Relaxed surfaces of Bi4Te5S (Cm)

Miller indices refer to the conventional cell with roughly a = 21.5 Å, b = 4.4 Å, c = 7.6 Å, beta = 96.8°. A slab's termination, or an adsorbate's site, needn't be the most stable one. Unless it was free, the lattice is the bulk crystal's, which may come from another functional.

A (010) slab (16 Bi, 4 S and 20 Te atoms), relaxed in r2SCAN+rVV10 with the first 20 atoms held:
40
Lattice="7.4901 0 0 -2.5742 20.707 0 0 0 20.9624" pbc="T T F"
Te 1.316 1.932 9.397
Bi 6.306 4.016 9.397
Te 3.834 5.818 9.397
Te 1.275 8.557 9.397
Bi 6.193 10.294 9.397
Te 3.741 12.358 9.397
Bi 1.258 14.47 9.397
Te -1.278 16.148 9.397
S 3.726 19.32 9.397
Bi 1.321 20.593 9.397
Te 5.028 2.004 11.565
Bi 2.545 4.116 11.565
Te 0.009 5.795 11.565
S 5.013 8.966 11.565
Bi 2.608 10.24 11.565
Te 0.029 12.286 11.565
Bi 5.019 14.369 11.565
Te 2.547 16.171 11.565
Te -0.012 18.91 11.565
Bi 4.906 20.647 11.565
Te -0.014 5.568 7.234
Te 2.485 16.01 7.271
Te 0.008 19.059 7.304
Te 5.049 1.99 7.424
Bi 2.481 4.041 7.49
Bi 2.684 10.236 7.487
Te 0.04 12.301 7.484
Bi 4.931 14.38 7.466
Bi -2.525 20.614 7.54
S 4.923 8.926 7.633
S 3.636 19.279 13.329
Bi -1.238 10.261 13.422
Te 1.328 1.947 13.478
Bi 6.218 4.026 13.496
Te 3.761 12.344 13.539
Bi 1.194 14.394 13.473
Bi 1.397 20.59 13.475
Te 3.772 5.656 13.691
Te 1.295 8.705 13.659
Te -1.301 15.922 13.728

A (010) slab with H added as an adsorbate (16 Bi, 1 H, 4 S and 20 Te atoms, net moment 0.3 μB), relaxed in r2SCAN+rVV10 with the first 20 atoms held:
41
Lattice="7.4901 0 0 -2.5742 20.707 0 0 0 20.9624" pbc="T T F"
Te -0.014 5.568 5.984
Te 2.485 16.01 6.021
Te 0.008 19.059 6.054
Te 5.049 1.99 6.174
Bi 2.481 4.041 6.24
Bi 2.684 10.236 6.237
Te 0.04 12.301 6.234
Bi 4.931 14.38 6.216
Bi -2.525 20.614 6.29
S 4.923 8.926 6.383
Te 1.316 1.932 8.147
Bi 6.306 4.016 8.147
Te 3.834 5.818 8.147
Te 1.275 8.557 8.147
Bi 6.193 10.294 8.147
Te 3.741 12.358 8.147
Bi 1.258 14.47 8.147
Te -1.278 16.148 8.147
S 3.726 19.32 8.147
Bi 1.321 20.593 8.147
Bi 2.434 4.247 10.538
Te -0.085 5.859 10.547
Bi 0.095 0.029 10.557
Te 5.058 2.084 10.552
Te 0.131 12.323 10.607
Te 2.452 16.095 10.649
S 5.186 8.944 10.693
Bi 2.798 10.231 10.74
Bi 4.937 14.383 10.689
Te 0.076 19.027 10.758
H 3.356 18.414 11.874
Te 1.254 1.955 12.533
Bi 6.07 4.175 12.486
Bi -1.052 10.29 12.464
Bi 3.747 0.226 12.579
Te 3.809 12.339 12.633
Bi 1.109 14.364 12.566
S 3.777 19.465 12.62
Te 3.661 5.756 12.687
Te 1.419 8.688 12.763
Te -1.354 15.934 12.799

A (010) slab with H added as an adsorbate (16 Bi, 1 H, 4 S and 20 Te atoms, net moment 0.3 μB), relaxed in r2SCAN+rVV10 with the first 20 atoms held:
41
Lattice="7.4901 0 0 -2.5742 20.707 0 0 0 20.9624" pbc="T T F"
Te -0.014 5.568 5.984
Te 2.485 16.01 6.021
Te 0.008 19.059 6.054
Te 5.049 1.99 6.174
Bi 2.481 4.041 6.24
Bi 2.684 10.236 6.237
Te 0.04 12.301 6.234
Bi 4.931 14.38 6.216
Bi -2.525 20.614 6.29
S 4.923 8.926 6.383
Te 1.316 1.932 8.147
Bi 6.306 4.016 8.147
Te 3.834 5.818 8.147
Te 1.275 8.557 8.147
Bi 6.193 10.294 8.147
Te 3.741 12.358 8.147
Bi 1.258 14.47 8.147
Te -1.278 16.148 8.147
S 3.726 19.32 8.147
Bi 1.321 20.593 8.147
Bi 4.982 14.299 10.52
Te 5.024 2.003 10.602
Te -0.124 5.773 10.622
S 5.109 8.873 10.59
Bi 2.728 10.174 10.635
Te 0.092 12.248 10.567
Bi 2.394 4.138 10.676
Te 2.52 16.062 10.67
Te 0.072 18.917 10.661
Bi -2.427 20.67 10.694
Bi -1.088 10.171 12.377
S 3.765 19.275 12.412
Bi 6.087 4.023 12.528
Bi 1.551 20.588 12.511
Te 1.337 1.968 12.559
Te 3.844 12.351 12.589
Bi 1.392 14.246 12.574
Te 1.393 8.64 12.699
Te -1.182 16.026 12.736
Te 3.666 5.676 12.752
H -1.783 14.841 13.76

A (010) slab with H added as an adsorbate (16 Bi, 1 H, 4 S and 20 Te atoms, net moment 1 μB), relaxed in r2SCAN+rVV10 with the first 20 atoms held:
41
Lattice="7.4901 0 0 -2.5742 20.707 0 0 0 20.9624" pbc="T T F"
Te -0.014 5.568 5.984
Te 2.485 16.01 6.021
Te 0.008 19.059 6.054
Te 5.049 1.99 6.174
Bi 2.481 4.041 6.24
Bi 2.684 10.236 6.237
Te 0.04 12.301 6.234
Bi 4.931 14.38 6.216
Bi -2.525 20.614 6.29
S 4.923 8.926 6.383
Te 1.316 1.932 8.147
Bi 6.306 4.016 8.147
Te 3.834 5.818 8.147
Te 1.275 8.557 8.147
Bi 6.193 10.294 8.147
Te 3.741 12.358 8.147
Bi 1.258 14.47 8.147
Te -1.278 16.148 8.147
S 3.726 19.32 8.147
Bi 1.321 20.593 8.147
Te 5.064 2.075 10.522
Te -0.039 5.8 10.513
Te -0.013 18.858 10.466
Te 0.156 12.31 10.603
Te 2.451 16.122 10.637
Bi 0.047 0.009 10.708
Bi 2.474 4.094 10.677
S 5.223 8.928 10.69
Bi 2.844 10.231 10.747
Bi 4.931 14.425 10.695
Bi 6.192 3.987 12.402
Bi -0.997 10.266 12.444
S 3.838 19.073 12.352
Bi 1.123 14.381 12.535
Te 1.309 1.97 12.578
Te 3.858 12.329 12.64
Te 3.704 5.671 12.723
Te 1.47 8.605 12.692
Bi 1.475 19.97 12.732
Te -1.314 16 12.755
H 1.096 18.423 13.641

A (010) slab (16 Bi, 4 S and 20 Te atoms), relaxed in r2SCAN+rVV10 with the first 20 atoms held:
40
Lattice="7.4901 0 0 -2.5742 20.707 0 0 0 20.9624" pbc="T T F"
Te -0.014 5.568 5.984
Te 2.485 16.01 6.021
Te 0.008 19.059 6.054
Te 5.049 1.99 6.174
Bi 2.481 4.041 6.24
Bi 2.684 10.236 6.237
Te 0.04 12.301 6.234
Bi 4.931 14.38 6.216
Bi -2.525 20.614 6.29
S 4.923 8.926 6.383
Te 1.316 1.932 8.147
Bi 6.306 4.016 8.147
Te 3.834 5.818 8.147
Te 1.275 8.557 8.147
Bi 6.193 10.294 8.147
Te 3.741 12.358 8.147
Bi 1.258 14.47 8.147
Te -1.278 16.148 8.147
S 3.726 19.32 8.147
Bi 1.321 20.593 8.147
Te 5.026 2.036 10.585
Te -0.139 5.803 10.617
Te 0.121 12.329 10.597
Te 2.439 16.129 10.638
Bi 2.367 4.149 10.668
S 5.181 8.947 10.695
Bi 2.796 10.235 10.742
Bi 4.905 14.409 10.695
Te 0.088 18.956 10.694
Bi -2.425 20.668 10.724
Bi 6.06 4.049 12.514
Bi -1.046 10.301 12.453
Bi 1.09 14.387 12.534
S 3.767 19.312 12.471
Bi 1.556 20.651 12.516
Te 1.319 1.994 12.56
Te 3.801 12.345 12.627
Te 3.64 5.699 12.73
Te 1.409 8.673 12.735
Te -1.382 15.942 12.807

A (010) slab (16 Bi, 4 S and 20 Te atoms), relaxed in HSE06+D4 with the first 20 atoms held:
40
Lattice="7.4901 0 0 -2.5742 20.707 0 0 0 20.9624" pbc="T T F"
Te -0.014 5.568 5.984
Te 2.485 16.01 6.021
Te 0.008 19.059 6.054
Te 5.049 1.99 6.174
Bi 2.481 4.041 6.24
Bi 2.684 10.236 6.237
Te 0.04 12.301 6.234
Bi 4.931 14.38 6.216
Bi -2.525 20.614 6.29
S 4.923 8.926 6.383
Te 1.316 1.932 8.147
Bi 6.306 4.016 8.147
Te 3.834 5.818 8.147
Te 1.275 8.557 8.147
Bi 6.193 10.294 8.147
Te 3.741 12.358 8.147
Bi 1.258 14.47 8.147
Te -1.278 16.148 8.147
S 3.726 19.32 8.147
Bi 1.321 20.593 8.147
Te 5.038 2.015 10.528
Te 0.143 12.302 10.536
Bi 2.379 4.118 10.605
Te -0.11 5.758 10.596
Bi 4.918 14.374 10.635
Te 2.458 16.063 10.636
Te 0.093 18.958 10.645
Bi -2.399 20.66 10.627
S 5.191 8.962 10.65
Bi 2.818 10.24 10.668
S 3.76 19.313 12.331
Bi -1.021 10.297 12.384
Bi 1.573 20.644 12.439
Te 1.339 1.967 12.465
Bi 6.077 3.999 12.454
Te 3.823 12.323 12.546
Bi 1.106 14.315 12.485
Te 3.678 5.653 12.636
Te 1.427 8.687 12.634
Te -1.336 15.895 12.71

A (010) slab with H added as an adsorbate (16 Bi, 1 H, 4 S and 20 Te atoms), relaxed in HSE06+D4 with the first 20 atoms held:
41
Lattice="7.4901 0 0 -2.5742 20.707 0 0 0 20.9624" pbc="T T F"
Te -0.014 5.568 5.984
Te 2.485 16.01 6.021
Te 0.008 19.059 6.054
Te 5.049 1.99 6.174
Bi 2.481 4.041 6.24
Bi 2.684 10.236 6.237
Te 0.04 12.301 6.234
Bi 4.931 14.38 6.216
Bi -2.525 20.614 6.29
S 4.923 8.926 6.383
Te 1.316 1.932 8.147
Bi 6.306 4.016 8.147
Te 3.834 5.818 8.147
Te 1.275 8.557 8.147
Bi 6.193 10.294 8.147
Te 3.741 12.358 8.147
Bi 1.258 14.47 8.147
Te -1.278 16.148 8.147
S 3.726 19.32 8.147
Bi 1.321 20.593 8.147
Bi 2.423 4.236 10.449
Bi 0.102 0.053 10.491
Te 5.055 2.09 10.464
Te -0.084 5.834 10.511
Te 0.153 12.313 10.548
S 5.184 8.951 10.646
Bi 4.95 14.358 10.609
Te 2.49 16.06 10.604
Bi 2.816 10.235 10.662
Te 0.058 19.081 10.734
H 3.319 18.451 11.761
Bi 6.053 4.125 12.4
Bi -1.036 10.296 12.381
Bi 3.741 0.272 12.527
Te 1.254 1.968 12.451
Te 3.821 12.331 12.536
Bi 1.128 14.34 12.488
S 3.725 19.498 12.513
Te 3.673 5.731 12.565
Te 1.42 8.701 12.649
Te -1.312 15.92 12.668

A (010) slab with H added as an adsorbate (16 Bi, 1 H, 4 S and 20 Te atoms, net moment 1 μB), relaxed in HSE06+D4 with the first 20 atoms held:
41
Lattice="7.4901 0 0 -2.5742 20.707 0 0 0 20.9624" pbc="T T F"
Te -0.014 5.568 5.984
Te 2.485 16.01 6.021
Te 0.008 19.059 6.054
Te 5.049 1.99 6.174
Bi 2.481 4.041 6.24
Bi 2.684 10.236 6.237
Te 0.04 12.301 6.234
Bi 4.931 14.38 6.216
Bi -2.525 20.614 6.29
S 4.923 8.926 6.383
Te 1.316 1.932 8.147
Bi 6.306 4.016 8.147
Te 3.834 5.818 8.147
Te 1.275 8.557 8.147
Bi 6.193 10.294 8.147
Te 3.741 12.358 8.147
Bi 1.258 14.47 8.147
Te -1.278 16.148 8.147
S 3.726 19.32 8.147
Bi 1.321 20.593 8.147
Bi 2.417 4.231 10.443
Bi 0.072 0.044 10.49
Te 5.029 2.08 10.503
Te -0.042 5.888 10.455
Te 0.155 12.307 10.543
S 5.192 8.953 10.649
Bi 4.953 14.352 10.614
Te 2.481 16.043 10.62
Bi 2.825 10.236 10.656
Te 0.003 19.026 10.655
H 3.329 18.411 11.74
Bi 3.698 0.229 12.443
Te 1.241 1.975 12.429
Bi 6.097 4.229 12.383
Bi -1.029 10.288 12.391
Te 3.693 5.763 12.539
Te 3.824 12.322 12.541
Bi 1.125 14.309 12.494
S 3.714 19.47 12.488
Te 1.424 8.696 12.64
Te -1.316 15.898 12.685
